Relaxed surfaces of YVO4 (I41/a)

Miller indices refer to the conventional cell with roughly a = 5.0 Å, c = 11.2 Å. A slab's termination, or an adsorbate's site, needn't be the most stable one. Unless it was free, the lattice is the bulk crystal's, which may come from another functional.

A (112) slab with CO added as an adsorbate (1 C, 25 O, 6 V and 6 Y atoms), relaxed in r2SCAN with the first 11 atoms held:
38
Lattice="6.6347 0 0 0 7.1106 0 0 0 24.6591" pbc="T T F"
O 1.382 0.676 6.501
O 4.586 0.481 7.251
O 6.563 5.656 7.441
O 4.025 4.728 7.687
V 1.629 0.962 8.044
V 5.049 6.151 8
O 2.598 2.461 8.086
Y 4.829 2.548 8.194
Y 1.777 4.61 8.232
O 0.111 1.408 8.797
O 2.278 6.639 8.896
O 6.388 3.987 9.388
O 5.009 6.521 9.726
O 2.56 4.119 10.295
O 4.554 2.244 10.366
O 2.066 1.297 10.961
V 6.389 4.427 11.033
Y 6.35 0.816 11.056
V 3.059 2.683 11.125
Y 3.105 6.29 11.101
O 0.748 5.812 11.205
O 4.892 4.856 11.782
O 0.252 2.987 11.865
O 4.447 0.59 12.438
O 3.065 3.12 12.769
O 0.545 0.464 13.278
O 2.703 5.706 13.355
Y 1.05 2.502 13.916
Y 4.613 4.558 13.987
O 0.223 4.648 14.084
V 1.195 6.142 14.122
V 4.406 0.964 14.162
O 5.439 2.375 14.48
O 2.892 1.461 14.731
O 4.87 6.639 14.92
O 1.463 6.412 15.672
C 3.422 4.338 16.45
O 3.075 4.311 17.516

A (112) slab with CO added as an adsorbate (1 C, 25 O, 6 V and 6 Y atoms), relaxed in r2SCAN with the first 11 atoms held:
38
Lattice="6.6347 0 0 0 7.1106 0 0 0 24.6591" pbc="T T F"
O 1.382 0.676 6.501
O 4.586 0.481 7.251
O 6.563 5.656 7.441
O 4.025 4.728 7.687
V 1.629 0.962 8.044
V 5.049 6.151 8
O 2.598 2.461 8.086
Y 4.829 2.548 8.194
Y 1.777 4.61 8.232
O 0.111 1.408 8.797
O 2.278 6.639 8.896
O 6.393 3.986 9.39
O 5.01 6.523 9.724
O 2.552 4.118 10.3
O 4.549 2.245 10.368
O 2.066 1.297 10.962
V 6.398 4.425 11.034
Y 6.352 0.821 11.06
V 3.055 2.683 11.13
Y 3.104 6.294 11.094
O 0.747 5.819 11.203
O 4.885 4.849 11.768
O 0.25 2.987 11.867
O 4.458 0.575 12.432
O 3.063 3.112 12.779
O 0.539 0.474 13.293
O 2.705 5.698 13.348
Y 4.618 4.561 13.938
Y 1.046 2.507 13.955
O 0.203 4.67 14.011
V 1.194 6.141 14.114
V 4.415 0.943 14.158
O 5.414 2.387 14.486
O 2.889 1.398 14.705
O 4.872 6.614 14.916
O 1.444 6.349 15.677
C 1.135 3.225 16.597
O 1.077 3.487 17.685

A (112) slab with H2O added as an adsorbate (2 H, 25 O, 6 V and 6 Y atoms), relaxed in r2SCAN with the first 11 atoms held:
39
Lattice="6.6347 0 0 0 7.1106 0 0 0 24.6591" pbc="T T F"
O 1.382 0.676 6.501
O 4.586 0.481 7.251
O 6.563 5.656 7.441
O 4.025 4.728 7.687
V 1.629 0.962 8.044
V 5.049 6.151 8
O 2.598 2.461 8.086
Y 4.829 2.548 8.194
Y 1.777 4.61 8.232
O 0.111 1.408 8.797
O 2.278 6.639 8.896
O 6.389 3.986 9.402
O 5.014 6.524 9.725
O 2.551 4.117 10.294
O 4.548 2.237 10.361
O 2.063 1.292 10.961
V 6.385 4.428 11.049
Y 6.357 0.829 11.066
V 3.054 2.679 11.117
Y 3.114 6.293 11.081
O 0.733 5.829 11.207
O 4.867 4.82 11.778
O 0.264 2.992 11.884
O 4.48 0.558 12.425
O 3.065 3.088 12.768
O 0.548 0.502 13.344
O 2.656 5.711 13.296
Y 1.093 2.575 13.961
Y 4.549 4.521 13.992
O 0.175 4.703 13.996
V 1.182 6.15 14.101
V 4.433 0.924 14.154
O 5.431 2.371 14.507
O 2.888 1.319 14.68
O 4.867 6.593 14.922
O 2.684 3.943 15.592
O 1.519 6.222 15.7
H 2.264 4.831 15.87
H 2.921 3.412 16.359

A (112) slab with H2O added as an adsorbate (2 H, 25 O, 6 V and 6 Y atoms), relaxed in r2SCAN with the first 11 atoms held:
39
Lattice="6.6347 0 0 0 7.1106 0 0 0 24.6591" pbc="T T F"
O 1.382 0.676 6.501
O 4.586 0.481 7.251
O 6.563 5.656 7.441
O 4.025 4.728 7.687
V 1.629 0.962 8.044
V 5.049 6.151 8
O 2.598 2.461 8.086
Y 4.829 2.548 8.194
Y 1.777 4.61 8.232
O 0.111 1.408 8.797
O 2.278 6.639 8.896
O 6.386 3.987 9.432
O 5.019 6.525 9.722
O 2.554 4.132 10.287
O 4.541 2.227 10.359
O 2.063 1.278 10.958
Y 6.37 0.848 11.06
V 3.042 2.679 11.095
V 6.387 4.439 11.082
Y 3.133 6.294 11.069
O 0.728 5.849 11.236
O 4.873 4.821 11.809
O 0.294 3.015 11.924
O 4.526 0.528 12.411
O 3.08 3.08 12.736
O 2.625 5.724 13.3
O 0.549 0.476 13.406
Y 1.17 2.639 14.026
O 0.193 4.766 14.029
V 4.474 0.893 14.14
Y 4.485 4.477 14.067
V 1.198 6.17 14.117
O 5.444 2.36 14.506
O 2.899 1.228 14.598
O 4.887 6.567 14.921
O 2.681 3.844 15.428
O 1.523 6.293 15.832
H 2.991 3.192 16.067
H 1.948 5.438 16.081

A (112) slab (24 O, 6 V and 6 Y atoms), relaxed in r2SCAN with the first 11 atoms held:
36
Lattice="6.6347 0 0 0 7.1106 0 0 0 24.6591" pbc="T T F"
O 1.382 0.676 6.501
O 4.586 0.481 7.251
O 6.563 5.656 7.441
O 4.025 4.728 7.687
V 1.629 0.962 8.044
V 5.049 6.151 8
O 2.598 2.461 8.086
Y 4.829 2.548 8.194
Y 1.777 4.61 8.232
O 0.111 1.408 8.797
O 2.278 6.639 8.896
O 6.391 3.988 9.389
O 5.009 6.519 9.727
O 2.561 4.12 10.295
O 4.556 2.251 10.366
O 2.065 1.3 10.955
V 6.393 4.427 11.033
Y 6.347 0.819 11.056
V 3.058 2.684 11.127
Y 3.103 6.293 11.102
O 0.749 5.812 11.203
O 4.893 4.86 11.79
O 0.253 2.99 11.864
O 4.44 0.595 12.43
O 3.059 3.123 12.771
O 0.539 0.472 13.263
O 2.703 5.702 13.359
Y 1.036 2.501 13.928
Y 4.62 4.564 13.964
O 0.215 4.651 14.067
V 1.186 6.148 14.113
V 4.398 0.963 14.157
O 5.423 2.385 14.472
O 2.883 1.456 14.719
O 4.862 6.632 14.904
O 1.434 6.43 15.657
